Relaxed crystal structures

Cu2HgSiO4 (I-42m), relaxed in r2SCAN+rVV10:
{"group": "I-42m", "cell": {"a": 4.989, "c": 7.63}, "sites": [["Hg", "2a", 0, 0, 0], ["Si", "2b", 0, 0, 0.5], ["Cu", "4d", 0, 0.5, 0.25], ["O", "8i", 0.3125, 0.3125, 0.127]]}

Hg(OH)F (P212121), relaxed in r2SCAN+rVV10:
{"group": "P2_12_12_1", "cell": {"a": 4.912, "b": 5.862, "c": 6.886}, "sites": [["Hg", "4a", 0.2555, 0.0086, 0.8535], ["O", "4a", 0.5326, 0.3966, 0.8962], ["F", "4a", 0.0942, 0.6107, 0.8964], ["H", "4a", 0.3574, 0.4876, 0.9004]]}

Hg(HF)2(OH)F (P21/m), relaxed in r2SCAN+rVV10:
{"group": "P2_1/m", "cell": {"a": 4.681, "b": 7.258, "c": 5.154, "beta": 114.15}, "sites": [["Hg", "2a", 0, 0, 0], ["O", "2e", 0.1434, 0.25, 0.1967], ["H", "2e", 0.1611, 0.25, 0.392], ["H", "4f", 0.2969, 0.5986, 0.5872], ["F", "2e", 0.8107, 0.25, 0.5707], ["F", "4f", 0.3517, 0.0214, 0.6955]]}

Hg(HF)2(OH)F (R-3), relaxed in r2SCAN+rVV10:
{"group": "R-3", "cell": {"a": 6.524, "c": 13.177}, "sites": [["Hg", "6c", 0, 0, 0.3206], ["O", "6c", 0, 0, 0.1258], ["F", "18f", 0.3439, -0.0193, 0.0739], ["H", "18f", 0.146, -0.0127, 0.1023]]}

HgF2·H2O (P-1), relaxed in r2SCAN+rVV10:
{"group": "P-1", "cell": {"a": 3.502, "b": 6.629, "c": 5.647, "alpha": 96.62, "beta": 108.9, "gamma": 93.88}, "sites": [["Hg", "2i", 0.1852, 0.2401, 0.8947], ["F", "2i", 0.3547, 1.0152, 0.2083], ["F", "2i", 0.8456, 0.3884, 0.1468], ["O", "2i", 0.3703, 0.2983, 0.5585], ["H", "2i", 0.3768, 0.1712, 0.449], ["H", "2i", 0.1785, 0.3708, 0.4381]]}

Hg(HF)(OH)F (P21), relaxed in r2SCAN+rVV10:
{"group": "P2_1", "cell": {"a": 6.976, "b": 4.895, "c": 7.899, "beta": 90.63}, "sites": [["Hg", "2a", 0.1404, 0.5094, 0.1784], ["Hg", "2a", 0.6392, 0.5055, 0.1852], ["O", "2a", 0.8914, 0.2912, 0.1108], ["O", "2a", 0.3872, 0.7194, 0.2629], ["F", "2a", 0.8889, 0.8421, 0.2632], ["F", "2a", 0.3915, 0.1653, 0.1054], ["H", "2a", 0.894, 0.1217, 0.1826], ["H", "2a", 0.3894, 0.9081, 0.2108], ["F", "2a", 0.3965, 0.6773, 0.5715], ["H", "2a", 0.3918, 0.7155, 0.4487], ["F", "2a", 0.8643, 0.7202, 0.5525], ["H", "2a", 0.8762, 0.7946, 0.4366]]}

Hg3(HF)2(OH)3F3 (P21), relaxed in r2SCAN+rVV10:
{"group": "P2_1", "cell": {"a": 5.038, "b": 6.948, "c": 10.496, "beta": 98.18}, "sites": [["Hg", "2a", 0.0049, 0.8535, -0.0014], ["Hg", "2a", 0.5836, 0.1439, 0.2783], ["Hg", "2a", 0.5815, 0.6353, 0.2798], ["O", "2a", 0.8093, 0.101, 0.0565], ["O", "2a", 0.3742, 0.8917, 0.225], ["O", "2a", 0.8013, 0.388, 0.3315], ["F", "2a", 0.6673, 0.6077, 0.0509], ["F", "2a", 0.219, 0.3939, 0.219], ["F", "2a", 0.9778, 0.8853, 0.3523], ["F", "2a", 0.2381, 0.1505, 0.4544], ["F", "2a", 0.2403, 0.6235, 0.4565], ["H", "2a", 0.6191, 0.099, 0.0095], ["H", "2a", 0.2145, 0.8923, 0.2711], ["H", "2a", -0.0269, 0.3892, 0.293], ["H", "2a", 0.1165, 0.0449, 0.4276], ["H", "2a", 0.1183, 0.7284, 0.4277]]}

Hg2(HF)(OH)2F2 (P21), relaxed in r2SCAN+rVV10:
{"group": "P2_1", "cell": {"a": 6.934, "b": 5.008, "c": 13.47, "beta": 98.4}, "sites": [["Hg", "2a", 0.1733, 0.0053, 0.1076], ["Hg", "2a", 0.6718, 0.9954, 0.1068], ["Hg", "2a", 0.9447, 0.5012, 0.3252], ["Hg", "2a", 0.4529, 0.4981, 0.3275], ["O", "2a", 0.9401, 0.7927, 0.1526], ["O", "2a", 0.4087, 0.2137, 0.0634], ["O", "2a", 0.1852, 0.3055, 0.2845], ["O", "2a", 0.7125, 0.7001, 0.3679], ["F", "2a", 0.4327, 0.6558, 0.1501], ["F", "2a", 0.908, 0.3475, 0.0674], ["F", "2a", 0.6806, 0.1515, 0.2775], ["F", "2a", 0.2179, 0.8802, 0.3882], ["F", "2a", 0.9643, 0.1028, 0.4649], ["F", "2a", 0.5142, 0.101, 0.4645], ["H", "2a", 0.9316, 0.6157, 0.116], ["H", "2a", 0.4225, 0.3886, 0.1016], ["H", "2a", 0.1946, 0.1331, 0.3223], ["H", "2a", 0.7025, 0.8849, 0.3384], ["H", "2a", 0.0665, 0.9944, 0.4434], ["H", "2a", 0.3988, 0.9941, 0.4426]]}

Hg2(HF)(OH)2F2 (P21), relaxed in r2SCAN+rVV10:
{"group": "P2_1", "cell": {"a": 6.931, "b": 4.908, "c": 13.768, "beta": 90.4}, "sites": [["Hg", "2a", 0.8576, 0.006, 0.1101], ["Hg", "2a", 0.3567, 0.996, 0.1032], ["Hg", "2a", 0.1447, 0.5055, 0.3155], ["Hg", "2a", 0.6428, 0.5015, 0.3192], ["O", "2a", 0.1078, 0.7844, 0.1499], ["O", "2a", 0.6073, 0.214, 0.0623], ["O", "2a", 0.8952, 0.2876, 0.276], ["O", "2a", 0.3913, 0.719, 0.3632], ["F", "2a", 0.6071, 0.6568, 0.151], ["F", "2a", 0.1062, 0.3437, 0.0597], ["F", "2a", 0.8922, 0.8407, 0.3637], ["F", "2a", 0.3949, 0.1605, 0.2716], ["F", "2a", 0.3969, 0.6778, 0.5405], ["F", "2a", 0.8655, 0.7207, 0.5297], ["H", "2a", 0.1032, 0.609, 0.1112], ["H", "2a", 0.6035, 0.391, 0.0999], ["H", "2a", 0.8975, 0.1177, 0.3169], ["H", "2a", 0.3934, 0.9061, 0.332], ["H", "2a", 0.394, 0.7168, 0.4701], ["H", "2a", 0.8783, 0.7948, 0.4632]]}

Hg2(OH)F3·H2O (P21/m), relaxed in r2SCAN+rVV10:
{"group": "P2_1/m", "cell": {"a": 5.166, "b": 7.204, "c": 6.546, "beta": 109.19}, "sites": [["Hg", "2a", 0, 0, 0], ["Hg", "2e", 0.1219, 0.25, 0.5165], ["O", "2e", 0.43, 0.25, 0.3364], ["O", "2e", 0.838, 0.25, 0.0744], ["H", "2e", 0.6325, 0.25, 0.003], ["H", "4f", 0.4524, 0.6451, 0.5918], ["F", "2e", 0.3181, 0.25, 0.8843], ["F", "4f", 0.1887, 0.5557, 0.4054]]}
